Relaxed structures: P2/c MgWO4(010) on Fd-3m Ge(111)

3 cells of MgWO4(010) on 5 of Ge(111), with [101] along [1-21]; the film is strained by +4.1% and −2.9% in the plane and −0.3% along its normal. The learned potential PET-MAD placed the film on the substrate, for up to three pairs of terminations. DFT then relaxed up to 6 Å on each side of the interface, with the rest of the substrate held and the rest of the film rigid, and the same atoms of each slab alone.

The interface (70 Ge, 5 H, 24 Mg, 96 O and 24 W atoms), relaxed in r2SCAN+rVV10:
219
Lattice="0 6.9296 0 -10.002 -3.4648 0 0 0 60.48" pbc="T T F"
H -7.991 -2.309 7.536
H -9.992 1.156 7.536
H -5.991 1.156 7.536
H -1.99 1.156 7.536
H -3.99 4.621 7.536
Ge -7.993 -2.308 9.078
Ge -9.993 1.157 9.078
Ge -5.992 1.157 9.078
Ge -1.992 1.157 9.078
Ge -3.992 4.622 9.078
Ge -9.994 -1.153 9.857
Ge -5.993 -1.153 9.857
Ge -7.994 2.312 9.857
Ge -3.993 2.312 9.857
Ge -1.992 5.776 9.857
Ge -9.995 -1.154 12.302
Ge -5.994 -1.154 12.302
Ge -7.994 2.31 12.302
Ge -3.993 2.311 12.302
Ge -1.993 5.775 12.302
Ge -7.995 0 13.124
Ge -3.994 0 13.124
Ge -9.995 3.465 13.124
Ge -5.994 3.465 13.124
Ge -1.993 3.465 13.124
Ge -8.002 0 15.573
Ge -4.001 0 15.573
Ge 0 0 15.573
Ge -6.001 3.465 15.573
Ge -2 3.465 15.573
Ge -8.002 -2.31 16.39
Ge -6.001 1.155 16.39
Ge -2 1.155 16.39
Ge -4.001 4.62 16.39
Ge 0 4.62 16.39
Ge -8.002 -2.31 18.84
Ge -6.001 1.155 18.84
Ge -2 1.155 18.84
Ge -4.001 4.62 18.84
Ge 0 4.62 18.84
Ge -6.001 -1.155 19.656
Ge -8.002 2.31 19.656
Ge -4.001 2.31 19.656
Ge 0 2.31 19.656
Ge -2 5.775 19.656
Ge -6.001 -1.155 22.106
Ge -8.002 2.31 22.106
Ge -4.001 2.31 22.106
Ge 0 2.31 22.106
Ge -2 5.775 22.106
Ge -8.002 0 22.923
Ge -4.001 0 22.923
Ge 0 0 22.923
Ge -6.001 3.465 22.923
Ge -2 3.465 22.923
Ge -8.003 0.031 25.388
Ge -4.004 -0.046 25.385
Ge -5.992 3.416 25.385
Ge -1.994 3.482 25.385
Ge -0.001 6.928 25.351
Ge -7.994 -2.304 26.082
Ge -2.003 1.153 26.111
Ge -0.001 4.638 26.242
Ge -5.971 1.107 26.274
Ge -4.021 4.57 26.254
Ge -8.13 -2.286 28.496
Ge -1.857 1.121 28.526
Ge -0.013 4.791 28.718
Ge -6.079 1.148 28.796
Ge -3.911 4.602 28.759
Ge -6.09 -1.301 29.365
Ge -9.994 -1.035 29.397
Ge -3.874 2.174 29.356
Ge -8.022 2.473 29.589
Ge -2.013 5.889 29.667
O -3.452 1.777 31.34
O -6.455 -1.775 31.356
O -0.456 0.738 31.818
O -6.998 0.881 31.802
O -9.866 1.379 31.818
O -3.811 4.458 31.827
Mg -6.841 2.912 32.019
Mg -3.297 -0.457 32.071
Mg -0.126 2.792 32.08
W -6.747 -0.572 32.732
W -3.515 2.999 32.744
W -0.084 6.265 32.828
O -8.521 -0.999 33.201
O -4.944 -0.218 33.191
O -5.282 2.572 33.24
O -1.707 3.218 33.2
O -8.293 3.217 33.286
O -1.897 5.961 33.366
O -3.315 1.48 34.31
O -6.605 -1.974 34.356
O -6.86 0.735 34.446
O -0.179 0.76 34.502
O -9.979 1.475 34.504
O -3.562 4.216 34.484
W -8.4 -2.338 34.909
W -5.084 1.13 34.882
W -1.776 4.601 34.947
Mg -8.404 1.135 35.707
Mg -1.774 1.134 35.67
Mg -5.109 4.605 35.695
O -8.727 -0.931 35.973
O -4.717 -0.253 35.964
O -5.406 2.516 35.971
O -8.024 3.209 35.993
O -1.405 3.173 35.981
O -2.103 5.977 36.042
O -6.377 -1.996 37.359
O -7.115 0.794 37.358
O -0.447 0.794 37.358
O -9.711 1.469 37.359
O -3.043 1.469 37.359
O -3.781 4.258 37.358
Mg -3.411 -0.602 37.645
Mg -6.745 2.863 37.645
Mg -0.077 2.863 37.645
W -6.747 -0.601 38.432
W -3.413 2.863 38.432
W -0.079 6.328 38.432
O -8.537 -0.991 38.897
O -4.955 -0.214 38.898
O -5.204 2.473 38.897
O -8.289 3.251 38.898
O -1.621 3.251 38.898
O -1.869 5.938 38.897
O -6.622 -1.947 40.094
O -6.871 0.738 40.093
O -0.203 0.738 40.093
O -9.956 1.518 40.094
O -3.288 1.517 40.094
O -3.537 4.203 40.093
W -8.414 -2.335 40.558
W -5.08 1.13 40.558
W -1.745 4.595 40.558
Mg -8.412 1.131 41.347
Mg -1.744 1.131 41.347
Mg -5.078 4.595 41.347
O -8.783 -0.938 41.63
O -4.711 -0.265 41.632
O -5.449 2.526 41.63
O -8.045 3.2 41.632
O -1.377 3.2 41.632
O -2.115 5.991 41.63
O -6.377 -1.996 42.994
O -7.115 0.794 42.993
O -0.447 0.794 42.993
O -9.711 1.469 42.994
O -3.043 1.469 42.994
O -3.781 4.258 42.993
Mg -3.411 -0.602 43.28
Mg -6.745 2.863 43.28
Mg -0.077 2.863 43.28
W -6.747 -0.601 44.068
W -3.413 2.863 44.068
W -0.079 6.328 44.068
O -8.537 -0.991 44.532
O -4.955 -0.214 44.533
O -5.204 2.473 44.532
O -8.289 3.251 44.533
O -1.621 3.251 44.533
O -1.869 5.938 44.532
O -6.622 -1.947 45.729
O -6.871 0.738 45.728
O -0.203 0.738 45.728
O -9.956 1.518 45.729
O -3.288 1.517 45.729
O -3.537 4.203 45.728
W -8.414 -2.335 46.193
W -5.08 1.13 46.193
W -1.745 4.595 46.193
Mg -8.412 1.131 46.982
Mg -1.744 1.131 46.982
Mg -5.078 4.595 46.982
O -8.783 -0.938 47.265
O -4.711 -0.265 47.267
O -5.449 2.526 47.265
O -8.045 3.2 47.267
O -1.377 3.2 47.267
O -2.115 5.991 47.265
O -6.402 -2 48.616
O -7.092 0.796 48.616
O -0.424 0.796 48.616
O -9.736 1.465 48.616
O -3.068 1.465 48.616
O -3.758 4.261 48.616
Mg -3.412 -0.603 48.931
Mg -6.745 2.862 48.931
Mg -0.077 2.862 48.931
W -6.747 -0.602 49.683
W -3.412 2.863 49.683
W -0.079 6.328 49.683
O -8.522 -0.95 50.187
O -4.971 -0.255 50.187
O -5.188 2.515 50.187
O -8.305 3.21 50.187
O -1.637 3.21 50.187
O -1.854 5.98 50.187
O -6.641 -2.002 51.353
O -6.851 0.796 51.351
O -0.183 0.796 51.351
O -9.975 1.463 51.353
O -3.307 1.463 51.353
O -3.517 4.261 51.351
W -8.412 -2.337 51.898
W -5.078 1.128 51.898
W -1.744 4.593 51.898
Mg -8.413 1.131 52.414
Mg -1.745 1.131 52.414
Mg -5.079 4.596 52.414
O -8.612 -0.901 52.937
O -4.881 -0.308 52.937
O -5.278 2.564 52.937
O -8.216 3.157 52.937
O -1.548 3.157 52.937
O -1.944 6.029 52.937

The strained slab of P2/c MgWO4(010) alone (24 Mg, 96 O and 24 W atoms), relaxed in r2SCAN+rVV10:
144
Lattice="0 6.9296 0 -10.002 -3.4648 0 0 0 34.56" pbc="T T F"
O -6.537 -2.065 6.651
O -6.951 0.79 6.65
O -0.283 0.789 6.65
O -9.871 1.399 6.651
O -3.203 1.401 6.65
O -3.617 4.256 6.651
Mg -3.41 -0.636 7.156
Mg -6.744 2.827 7.156
Mg -0.077 2.826 7.156
W -6.744 -0.638 7.696
W -3.41 2.829 7.696
W -0.076 6.291 7.697
O -8.522 -0.973 8.232
O -4.967 -0.302 8.232
O -5.188 2.493 8.232
O -8.301 3.163 8.232
O -1.633 3.163 8.232
O -1.853 5.957 8.232
O -6.633 -2.014 9.397
O -6.856 0.741 9.397
O -0.188 0.741 9.397
O -9.967 1.451 9.398
O -3.299 1.451 9.397
O -3.522 4.205 9.398
W -8.412 -2.369 9.892
W -5.078 1.096 9.892
W -1.744 4.561 9.893
Mg -8.411 1.096 10.656
Mg -1.744 1.096 10.656
Mg -5.078 4.561 10.656
O -8.759 -0.974 10.963
O -4.731 -0.299 10.964
O -5.425 2.491 10.963
O -8.065 3.166 10.964
O -1.396 3.166 10.964
O -2.091 5.956 10.963
O -6.376 -2.03 12.326
O -7.114 0.759 12.325
O -0.446 0.759 12.325
O -9.71 1.434 12.326
O -3.042 1.434 12.326
O -3.78 4.224 12.325
Mg -3.41 -0.636 12.612
Mg -6.744 2.829 12.612
Mg -0.076 2.829 12.612
W -6.746 -0.636 13.4
W -3.412 2.829 13.4
W -0.077 6.294 13.4
O -8.536 -1.026 13.864
O -4.954 -0.248 13.865
O -5.202 2.439 13.864
O -8.288 3.217 13.865
O -1.62 3.217 13.865
O -1.868 5.904 13.864
O -6.621 -1.982 15.061
O -6.87 0.704 15.06
O -0.202 0.704 15.06
O -9.955 1.483 15.061
O -3.287 1.483 15.061
O -3.536 4.169 15.06
W -8.412 -2.369 15.525
W -5.078 1.095 15.525
W -1.744 4.56 15.525
Mg -8.411 1.096 16.314
Mg -1.743 1.096 16.314
Mg -5.077 4.561 16.314
O -8.782 -0.973 16.597
O -4.71 -0.299 16.599
O -5.448 2.492 16.597
O -8.044 3.166 16.599
O -1.376 3.166 16.599
O -2.114 5.957 16.597
O -6.376 -2.03 17.961
O -7.114 0.759 17.96
O -0.446 0.759 17.96
O -9.71 1.434 17.961
O -3.042 1.434 17.961
O -3.78 4.224 17.96
Mg -3.41 -0.636 18.247
Mg -6.744 2.829 18.247
Mg -0.076 2.829 18.247
W -6.746 -0.636 19.035
W -3.412 2.829 19.035
W -0.077 6.294 19.035
O -8.536 -1.026 19.5
O -4.954 -0.248 19.5
O -5.202 2.439 19.5
O -8.288 3.217 19.5
O -1.62 3.217 19.5
O -1.868 5.904 19.5
O -6.621 -1.982 20.696
O -6.87 0.704 20.695
O -0.202 0.704 20.695
O -9.955 1.483 20.696
O -3.287 1.483 20.696
O -3.536 4.169 20.695
W -8.412 -2.369 21.16
W -5.078 1.095 21.16
W -1.744 4.56 21.16
Mg -8.411 1.096 21.949
Mg -1.743 1.096 21.949
Mg -5.077 4.561 21.949
O -8.782 -0.973 22.232
O -4.71 -0.299 22.235
O -5.448 2.492 22.232
O -8.044 3.166 22.235
O -1.376 3.166 22.235
O -2.114 5.957 22.232
O -6.401 -2.034 23.583
O -7.091 0.762 23.583
O -0.423 0.762 23.583
O -9.735 1.431 23.583
O -3.067 1.431 23.583
O -3.757 4.227 23.583
Mg -3.41 -0.637 23.898
Mg -6.744 2.828 23.898
Mg -0.076 2.828 23.898
W -6.745 -0.636 24.65
W -3.411 2.829 24.65
W -0.077 6.294 24.65
O -8.52 -0.984 25.154
O -4.97 -0.289 25.154
O -5.186 2.481 25.154
O -8.303 3.175 25.154
O -1.635 3.175 25.154
O -1.852 5.945 25.154
O -6.64 -2.037 26.32
O -6.85 0.762 26.318
O -0.182 0.762 26.318
O -9.974 1.428 26.32
O -3.306 1.428 26.32
O -3.516 4.227 26.318
W -8.411 -2.371 26.865
W -5.077 1.094 26.865
W -1.743 4.559 26.865
Mg -8.412 1.097 27.381
Mg -1.744 1.097 27.381
Mg -5.078 4.561 27.381
O -8.611 -0.935 27.904
O -4.88 -0.342 27.904
O -5.277 2.529 27.904
O -8.214 3.123 27.904
O -1.546 3.123 27.904
O -1.943 5.994 27.904
